Relaxed structures: Cmcm FeAl6(001) on P63/mmc Ru(0001)

3 cells of FeAl6(001) on 11 of Ru(0001), with [110] along [1-100]; the film is strained by +2.7% and −4.3% in the plane and +1.2% along its normal. The learned potential PET-MAD placed the film on the substrate, for up to three pairs of terminations. DFT then relaxed up to 6 Å on each side of the interface, with the rest of the substrate held and the rest of the film rigid, and the same atoms of each slab alone.

The interface (54 Al, 9 Fe and 66 Ru atoms), relaxed in r2SCAN+rVV10:
129
Lattice="0 4.6751 0 -14.8454 -2.3375 0 0 0 38.4" pbc="T T F"
Ru -12.145 -0.78 7.355
Ru -9.446 -0.78 7.355
Ru -6.747 -0.78 7.355
Ru -13.495 1.557 7.355
Ru -10.796 1.557 7.355
Ru -8.097 1.557 7.355
Ru -5.397 1.557 7.355
Ru -2.698 1.557 7.355
Ru 0.001 1.557 7.355
Ru -4.048 3.895 7.355
Ru -1.349 3.895 7.355
Ru -13.496 -1.558 9.408
Ru -10.797 -1.558 9.408
Ru -12.146 0.779 9.408
Ru -9.447 0.779 9.408
Ru -6.748 0.779 9.408
Ru -4.049 0.779 9.408
Ru -1.349 0.779 9.408
Ru -8.097 3.117 9.408
Ru -5.398 3.117 9.408
Ru -2.699 3.117 9.408
Ru 0 3.117 9.408
Ru -12.147 -0.78 11.559
Ru -9.448 -0.78 11.559
Ru -6.749 -0.78 11.559
Ru -13.496 1.557 11.559
Ru -10.797 1.557 11.559
Ru -8.098 1.557 11.559
Ru -5.399 1.557 11.559
Ru -2.7 1.557 11.559
Ru -0.001 1.557 11.559
Ru -4.049 3.895 11.559
Ru -1.35 3.895 11.559
Ru -13.488 -1.562 13.713
Ru -10.803 -1.553 13.717
Ru -14.834 0.771 13.708
Ru -12.144 0.772 13.72
Ru -9.45 0.781 13.711
Ru -6.748 0.777 13.697
Ru -4.044 0.773 13.693
Ru -1.336 0.774 13.699
Ru -8.104 3.121 13.71
Ru -5.401 3.109 13.696
Ru -2.691 3.107 13.698
Ru -14.828 -0.795 15.821
Ru -9.459 -0.777 15.826
Ru -6.755 -0.777 15.809
Ru -5.402 1.539 15.792
Ru -2.693 1.53 15.792
Ru -13.482 1.555 15.842
Ru -10.806 1.572 15.834
Ru -8.093 1.564 15.806
Ru -4.05 3.879 15.794
Ru -1.335 3.888 15.805
Ru -12.154 -0.778 15.85
Ru -14.835 0.756 17.914
Ru -9.448 0.797 17.879
Ru -6.755 0.78 17.907
Ru -4.066 0.755 17.886
Ru -1.356 0.77 17.889
Ru -8.108 3.123 17.926
Ru -5.42 3.076 17.869
Ru -2.702 3.081 17.856
Ru -13.474 -1.57 17.979
Ru -10.809 -1.524 17.956
Ru -12.139 0.756 17.98
Al -4.071 3.77 19.869
Al -1.359 3.871 19.893
Al -6.727 -0.805 19.952
Al -9.426 -0.637 19.979
Al -2.759 1.508 19.956
Al -10.726 1.639 19.99
Al -8.091 1.598 20.011
Al -0.017 1.559 20.02
Al -13.482 1.49 20.072
Al -5.375 1.479 20.051
Al -12.225 -0.802 20.3
Al -2.798 -0.183 22.007
Fe -9.291 0.875 22.113
Al -5.325 -0.451 22.179
Fe -13.99 0.14 22.212
Al -11.755 1.205 22.337
Al -6.818 2.015 22.275
Fe -4.048 1.994 22.268
Al -1.539 2.304 22.266
Al -14.827 -2.3 22.365
Al -9.943 -1.508 22.379
Al -12.449 -1.111 23.412
Al -7.659 -0.31 23.387
Al -2.785 1.009 24.226
Al -5.378 1.022 24.422
Al -3.774 3.281 24.354
Al -10.208 0.163 24.456
Al -13.43 1.337 24.503
Al -0.151 1.681 24.518
Al -8.498 2.089 24.475
Al -11.126 2.553 25.388
Al -6.177 3.332 25.388
Al -1.229 4.112 25.388
Al -11.984 0.239 26.634
Al -7.035 1.018 26.634
Al -2.087 1.798 26.634
Al -13.778 -1.762 26.749
Al -8.83 -0.982 26.749
Al -3.881 -0.203 26.749
Fe -14.514 0.536 26.657
Fe -9.566 1.315 26.657
Fe -4.617 2.095 26.657
Al -11.145 2.54 28.041
Al -6.197 3.319 28.041
Al -1.248 4.098 28.041
Al -13.407 1.243 28.831
Al -8.459 2.022 28.831
Al -3.51 2.801 28.831
Al -10.218 0.17 28.863
Al -5.27 0.95 28.863
Al -0.321 1.729 28.863
Al -12.528 -1.156 30.044
Al -7.579 -0.377 30.044
Al -2.631 0.402 30.044
Fe -14.151 0.276 30.852
Fe -9.203 1.055 30.852
Fe -4.254 1.834 30.852
Al -14.772 -2.098 31.149
Al -9.824 -1.319 31.149
Al -4.875 -0.539 31.149
Al -11.668 1.098 31.132
Al -6.72 1.878 31.132
Al -1.771 2.657 31.132

The strained slab of Cmcm FeAl6(001) alone (54 Al and 9 Fe atoms), relaxed in r2SCAN+rVV10:
63
Lattice="0 4.6751 0 -14.8454 -2.3375 0 0 0 25.6" pbc="T T F"
Al -1.25 4.218 6.53
Al -4.614 0.37 7.378
Al -11.019 2.068 7.511
Al -9.834 -0.161 7.731
Al -0.35 1.781 7.81
Al -5.756 2.617 7.771
Al -3.115 2.728 7.756
Al -13.644 1.533 7.909
Al -8.39 2.197 7.932
Al -12.511 -0.823 8.655
Al -7.306 -0.09 8.686
Al -2.421 0.427 8.836
Al -4.835 -0.57 10.007
Fe -9.145 1.022 10.045
Fe -4.188 1.778 9.985
Al -14.78 -2.09 10.12
Al -9.869 -1.353 10.113
Fe -14.057 0.276 10.132
Al -1.706 2.834 10.143
Al -11.695 1.333 10.159
Al -6.727 2.137 10.255
Al -12.488 -0.976 11.362
Al -7.568 -0.191 11.362
Al -2.622 0.6 11.413
Al -3.63 2.959 12.245
Al -10.171 0.164 12.284
Al -5.223 0.92 12.264
Al -13.496 1.397 12.296
Al -0.25 1.722 12.306
Al -8.574 2.178 12.283
Al -11.158 2.531 13.172
Al -6.21 3.31 13.172
Al -1.261 4.089 13.172
Al -12.016 0.217 14.417
Fe -14.547 0.514 14.44
Al -7.068 0.996 14.417
Fe -9.598 1.293 14.44
Al -2.119 1.775 14.417
Fe -4.65 2.072 14.44
Al -13.811 -1.784 14.532
Al -8.862 -1.005 14.532
Al -3.914 -0.226 14.532
Al -11.178 2.517 15.825
Al -6.23 3.297 15.825
Al -1.281 4.076 15.825
Al -10.251 0.148 16.647
Al -5.302 0.927 16.647
Al -13.44 1.22 16.615
Al -0.354 1.707 16.647
Al -8.491 2 16.615
Al -3.543 2.779 16.615
Al -12.56 -1.178 17.827
Al -7.612 -0.399 17.827
Al -2.663 0.38 17.827
Fe -14.184 0.253 18.635
Fe -9.235 1.032 18.635
Fe -4.287 1.812 18.635
Al -14.804 -2.12 18.933
Al -9.856 -1.341 18.933
Al -4.908 -0.562 18.933
Al -11.701 1.076 18.915
Al -6.752 1.855 18.915
Al -1.804 2.635 18.915

The interface (54 Al, 9 Fe and 66 Ru atoms), relaxed in r2SCAN+rVV10:
129
Lattice="0 4.6751 0 -14.8454 -2.3375 0 0 0 38.4" pbc="T T F"
Ru -12.145 -0.78 6.913
Ru -9.446 -0.78 6.913
Ru -6.747 -0.78 6.913
Ru -13.495 1.557 6.913
Ru -10.796 1.557 6.913
Ru -8.097 1.557 6.913
Ru -5.397 1.557 6.913
Ru -2.698 1.557 6.913
Ru 0.001 1.557 6.913
Ru -4.048 3.895 6.913
Ru -1.349 3.895 6.913
Ru -13.496 -1.558 8.965
Ru -10.797 -1.558 8.965
Ru -12.146 0.779 8.965
Ru -9.447 0.779 8.965
Ru -6.748 0.779 8.965
Ru -4.049 0.779 8.965
Ru -1.349 0.779 8.965
Ru -8.097 3.117 8.965
Ru -5.398 3.117 8.965
Ru -2.699 3.117 8.965
Ru 0 3.117 8.965
Ru -12.147 -0.78 11.117
Ru -9.448 -0.78 11.117
Ru -6.749 -0.78 11.117
Ru -13.496 1.557 11.117
Ru -10.797 1.557 11.117
Ru -8.098 1.557 11.117
Ru -5.399 1.557 11.117
Ru -2.7 1.557 11.117
Ru -0.001 1.557 11.117
Ru -4.049 3.895 11.117
Ru -1.35 3.895 11.117
Ru -13.497 -1.558 13.261
Ru -10.786 -1.552 13.273
Ru -12.142 0.777 13.27
Ru -9.443 0.772 13.277
Ru -6.753 0.771 13.273
Ru -4.041 0.764 13.259
Ru -1.35 0.763 13.271
Ru -8.11 3.119 13.269
Ru -5.395 3.115 13.26
Ru -2.698 3.105 13.258
Ru -0.002 3.109 13.261
Ru -5.379 1.552 15.336
Ru -12.137 -0.792 15.37
Ru -9.445 -0.777 15.416
Ru -6.756 -0.811 15.394
Ru -2.699 1.536 15.378
Ru -13.516 1.562 15.359
Ru -10.786 1.58 15.392
Ru -8.104 1.576 15.38
Ru -0.005 1.559 15.35
Ru -4.038 3.878 15.371
Ru -1.352 3.854 15.409
Ru -13.517 -1.551 17.425
Ru -1.321 0.726 17.447
Ru -12.154 0.778 17.379
Ru -6.708 0.766 17.403
Ru -5.364 3.079 17.441
Ru -14.798 0.738 17.507
Ru -4.069 0.726 17.465
Ru -9.439 0.799 17.481
Ru -8.113 3.129 17.532
Ru -2.722 3.059 17.476
Ru -10.8 -1.531 17.562
Al -6.441 -0.669 19.457
Al -10.927 0.284 19.477
Al -2.669 1.236 19.481
Al -7.879 1.436 19.466
Al -12.582 2.191 19.455
Al -1.343 3.698 19.496
Al -5.236 1.693 19.627
Al -14.793 -0.963 19.696
Al -9.981 2.697 20.042
Al -4.218 -0.224 21.369
Fe -6.66 0.689 21.522
Al -14.173 1.357 21.485
Al -12.356 -0.767 21.615
Fe -1.71 0.158 21.564
Al -9.195 0.463 21.628
Fe -11.617 1.504 21.578
Al -2.413 2.542 21.749
Al -7.485 3.07 21.651
Al -5.038 2.097 22.545
Al -0.078 1.365 22.66
Al -10.038 2.769 22.789
Al -5.905 -0.331 23.699
Al -10.954 0.411 23.744
Al -2.813 0.793 23.705
Al -12.672 2.351 23.721
Al -0.959 3.681 23.748
Al -7.64 1.557 23.751
Al -8.602 -0.781 24.596
Al -13.551 -0.002 24.596
Al -3.654 3.115 24.596
Al -11.231 -1.156 25.91
Fe -7.042 0.447 25.912
Al -4.521 0.73 25.908
Fe -11.99 1.226 25.912
Al -9.47 1.509 25.908
Al -1.334 1.961 25.91
Al -14.418 2.288 25.908
Al -6.282 2.74 25.91
Fe -2.094 4.343 25.912
Al -8.591 -0.773 27.22
Al -13.54 0.006 27.22
Al -3.643 3.122 27.22
Al -5.995 -0.414 28.102
Al -10.944 0.365 28.102
Al -2.665 0.809 28.097
Al -7.614 1.588 28.097
Al -12.562 2.367 28.097
Al -1.047 3.482 28.102
Al -0.073 1.167 28.966
Al -5.022 1.946 28.966
Al -9.97 2.725 28.966
Fe -1.648 -0.076 30.159
Fe -6.596 0.703 30.159
Fe -11.545 1.482 30.159
Al -12.335 -0.849 30.445
Al -4.178 -0.354 30.355
Al -9.127 0.425 30.355
Al -14.075 1.204 30.355
Al -2.438 2.268 30.445
Al -7.387 3.047 30.445
Al -0.177 1.174 31.582
Al -5.125 1.954 31.582
Al -10.074 2.733 31.582

The strained slab of Cmcm FeAl6(001) alone (54 Al and 9 Fe atoms), relaxed in r2SCAN+rVV10:
63
Lattice="0 4.6751 0 -14.8454 -2.3375 0 0 0 25.6" pbc="T T F"
Al -2.679 0.948 6.595
Al -7.628 1.727 6.595
Al -12.576 2.506 6.595
Al -6.255 -0.424 6.707
Al -11.204 0.355 6.707
Al -1.307 3.472 6.707
Al -0.089 1.209 7.325
Al -5.038 1.988 7.325
Al -9.986 2.768 7.325
Al -4.216 -0.294 8.698
Al -9.165 0.485 8.698
Al -14.113 1.264 8.698
Al -12.303 -0.774 8.914
Fe -1.69 -0.024 8.941
Fe -6.638 0.755 8.941
Fe -11.586 1.534 8.941
Al -2.406 2.343 8.914
Al -7.355 3.122 8.914
Al -0.064 1.233 10.052
Al -5.012 2.012 10.052
Al -9.961 2.792 10.052
Al -5.928 -0.35 11.055
Al -10.876 0.429 11.055
Al -2.732 0.749 11.054
Al -7.68 1.528 11.054
Al -12.629 2.307 11.054
Al -0.979 3.546 11.055
Al -8.596 -0.821 11.941
Al -13.544 -0.042 11.941
Al -3.647 3.075 11.941
Al -11.225 -1.196 13.255
Fe -7.036 0.406 13.257
Al -4.515 0.69 13.253
Fe -11.984 1.186 13.257
Al -9.464 1.469 13.253
Al -1.328 1.921 13.255
Al -14.412 2.248 13.253
Al -6.276 2.7 13.255
Fe -2.087 4.302 13.257
Al -8.585 -0.814 14.565
Al -13.534 -0.035 14.565
Al -3.637 3.082 14.565
Al -5.989 -0.454 15.447
Al -10.937 0.325 15.447
Al -2.659 0.768 15.442
Al -7.607 1.548 15.442
Al -12.556 2.327 15.442
Al -1.04 3.442 15.447
Al -0.067 1.126 16.311
Al -5.015 1.905 16.311
Al -9.964 2.685 16.311
Fe -1.641 -0.117 17.504
Fe -6.59 0.663 17.504
Fe -11.538 1.442 17.504
Al -4.172 -0.395 17.7
Al -9.12 0.385 17.7
Al -14.069 1.164 17.7
Al -12.329 -0.889 17.79
Al -2.432 2.228 17.79
Al -7.38 3.007 17.79
Al -0.171 1.134 18.927
Al -5.119 1.913 18.927
Al -10.068 2.692 18.927

The interface (54 Al, 9 Fe and 66 Ru atoms), relaxed in r2SCAN+rVV10:
129
Lattice="0 4.6751 0 -14.8454 -2.3375 0 0 0 38.4" pbc="T T F"
Ru -12.145 -0.78 7.243
Ru -9.446 -0.78 7.243
Ru -6.747 -0.78 7.243
Ru -13.495 1.557 7.243
Ru -10.796 1.557 7.243
Ru -8.097 1.557 7.243
Ru -5.397 1.557 7.243
Ru -2.698 1.557 7.243
Ru 0.001 1.557 7.243
Ru -4.048 3.895 7.243
Ru -1.349 3.895 7.243
Ru -13.496 -1.558 9.296
Ru -10.797 -1.558 9.296
Ru -12.146 0.779 9.296
Ru -9.447 0.779 9.296
Ru -6.748 0.779 9.296
Ru -4.049 0.779 9.296
Ru -1.349 0.779 9.296
Ru -8.097 3.117 9.296
Ru -5.398 3.117 9.296
Ru -2.699 3.117 9.296
Ru 0 3.117 9.296
Ru -12.147 -0.78 11.447
Ru -9.448 -0.78 11.447
Ru -6.749 -0.78 11.447
Ru -13.496 1.557 11.447
Ru -10.797 1.557 11.447
Ru -8.098 1.557 11.447
Ru -5.399 1.557 11.447
Ru -2.7 1.557 11.447
Ru -0.001 1.557 11.447
Ru -4.049 3.895 11.447
Ru -1.35 3.895 11.447
Ru -13.496 -1.572 13.587
Ru -10.787 -1.559 13.604
Ru -14.837 0.768 13.586
Ru -12.142 0.778 13.587
Ru -9.435 0.786 13.617
Ru -6.753 0.784 13.606
Ru -4.05 0.781 13.585
Ru -1.337 0.772 13.581
Ru -8.106 3.117 13.616
Ru -5.409 3.121 13.593
Ru -2.698 3.112 13.577
Ru -14.833 -0.811 15.71
Ru -12.164 -0.789 15.673
Ru -9.44 -0.754 15.747
Ru -6.765 -0.77 15.733
Ru -13.501 1.549 15.704
Ru -2.682 1.543 15.655
Ru -10.797 1.554 15.736
Ru -5.397 1.562 15.703
Ru -4.05 3.899 15.669
Ru -1.345 3.877 15.691
Ru -8.101 1.584 15.754
Ru -2.754 3.05 17.726
Ru -13.477 -1.599 17.842
Ru -10.851 -1.5 17.761
Ru -12.224 0.704 17.773
Ru -1.392 0.739 17.778
Ru -6.76 0.764 17.821
Ru -3.99 0.769 17.754
Ru -5.349 3.138 17.758
Ru -0.012 3.072 17.774
Ru -9.411 0.848 17.905
Ru -8.132 3.201 17.9
Al -11.271 1.747 19.742
Al -1.51 3.521 19.744
Al -6.601 2.462 19.752
Al -9.931 -0.506 19.885
Al -5.156 0.302 19.854
Al -0.061 1.385 19.88
Al -13.705 1.399 20.048
Al -3.975 2.74 20.043
Fe -12.397 -0.696 20.244
Fe -2.535 0.963 20.247
Fe -7.572 0.018 20.338
Al -8.881 1.915 20.542
Al -6.043 3.697 21.931
Al -11 -1.668 21.984
Al -1.083 -0.013 21.97
Al -3.664 0.068 22.343
Al -12.008 0.643 22.335
Al -2.123 2.277 22.285
Al -13.528 -1.512 22.41
Al -6.972 1.328 22.426
Al -8.604 -0.726 22.471
Al -14.496 0.826 23.37
Al -9.521 1.609 23.392
Al -4.547 2.404 23.398
Al -10.386 -0.664 24.668
Fe -12.906 -0.381 24.672
Al -5.437 0.115 24.668
Fe -7.958 0.398 24.672
Al -0.489 0.894 24.668
Fe -3.009 1.178 24.672
Al -12.147 2.001 24.67
Al -7.198 2.78 24.67
Al -2.25 3.559 24.67
Al -14.467 0.85 25.98
Al -9.519 1.629 25.98
Al -4.571 2.408 25.98
Al -13.554 -1.491 26.849
Al -8.606 -0.712 26.849
Al -3.657 0.068 26.849
Al -11.794 0.367 26.851
Al -6.845 1.146 26.851
Al -1.897 1.926 26.851
Al -10.898 2.686 27.849
Al -5.95 3.466 27.849
Al -1.001 4.245 27.849
Al -13.248 1.562 28.921
Al -8.299 2.341 28.921
Al -3.351 3.12 28.921
Fe -12.503 -0.736 28.987
Fe -7.555 0.044 28.987
Fe -2.606 0.823 28.987
Al -10.101 0.322 29.195
Al -5.153 1.101 29.195
Al -0.204 1.88 29.195
Al -10.913 2.691 30.563
Al -5.965 3.47 30.563
Al -1.016 4.25 30.563
Al -12.186 0.467 31.17
Al -7.238 1.247 31.17
Al -2.289 2.026 31.17
Al -13.522 -1.71 31.253
Al -8.573 -0.931 31.253
Al -3.625 -0.152 31.253

The strained slab of Cmcm FeAl6(001) alone (54 Al and 9 Fe atoms), relaxed in r2SCAN+rVV10:
63
Lattice="0 4.6751 0 -14.8454 -2.3375 0 0 0 25.6" pbc="T T F"
Al -11.005 2.774 6.656
Al -6.057 3.553 6.655
Al -1.108 4.333 6.655
Al -13.253 1.68 7.798
Al -8.305 2.459 7.798
Al -3.356 3.238 7.798
Al -10.057 0.412 7.863
Al -5.109 1.191 7.862
Al -0.161 1.972 7.863
Fe -12.49 -0.646 8.092
Fe -7.541 0.134 8.092
Fe -2.593 0.913 8.092
Al -10.905 2.796 9.274
Al -5.956 3.575 9.274
Al -1.008 4.355 9.275
Al -13.506 -1.516 10.142
Al -8.558 -0.737 10.142
Al -3.61 0.042 10.141
Al -11.891 0.491 10.135
Al -6.942 1.27 10.135
Al -1.994 2.049 10.135
Al -14.498 0.854 11.035
Al -9.55 1.633 11.035
Al -4.602 2.413 11.036
Al -10.411 -0.653 12.346
Fe -12.931 -0.37 12.35
Al -5.462 0.126 12.346
Fe -7.982 0.409 12.35
Al -0.513 0.905 12.346
Fe -3.034 1.188 12.35
Al -12.172 2.012 12.348
Al -7.223 2.791 12.348
Al -2.275 3.57 12.348
Al -14.492 0.861 13.658
Al -9.544 1.64 13.658
Al -4.595 2.419 13.658
Al -13.579 -1.48 14.527
Al -8.63 -0.701 14.527
Al -3.682 0.078 14.527
Al -11.819 0.378 14.528
Al -6.87 1.157 14.528
Al -1.921 1.936 14.528
Al -10.923 2.697 15.526
Al -5.975 3.477 15.526
Al -1.026 4.256 15.526
Al -13.273 1.572 16.598
Al -8.324 2.352 16.598
Al -3.376 3.131 16.598
Fe -12.528 -0.725 16.665
Fe -7.58 0.054 16.665
Fe -2.631 0.834 16.665
Al -10.126 0.333 16.873
Al -5.178 1.112 16.873
Al -0.229 1.891 16.873
Al -10.938 2.702 18.24
Al -5.99 3.481 18.24
Al -1.041 4.26 18.24
Al -12.211 0.478 18.848
Al -7.263 1.257 18.848
Al -2.314 2.037 18.848
Al -13.547 -1.699 18.93
Al -8.598 -0.92 18.93
Al -3.65 -0.141 18.93
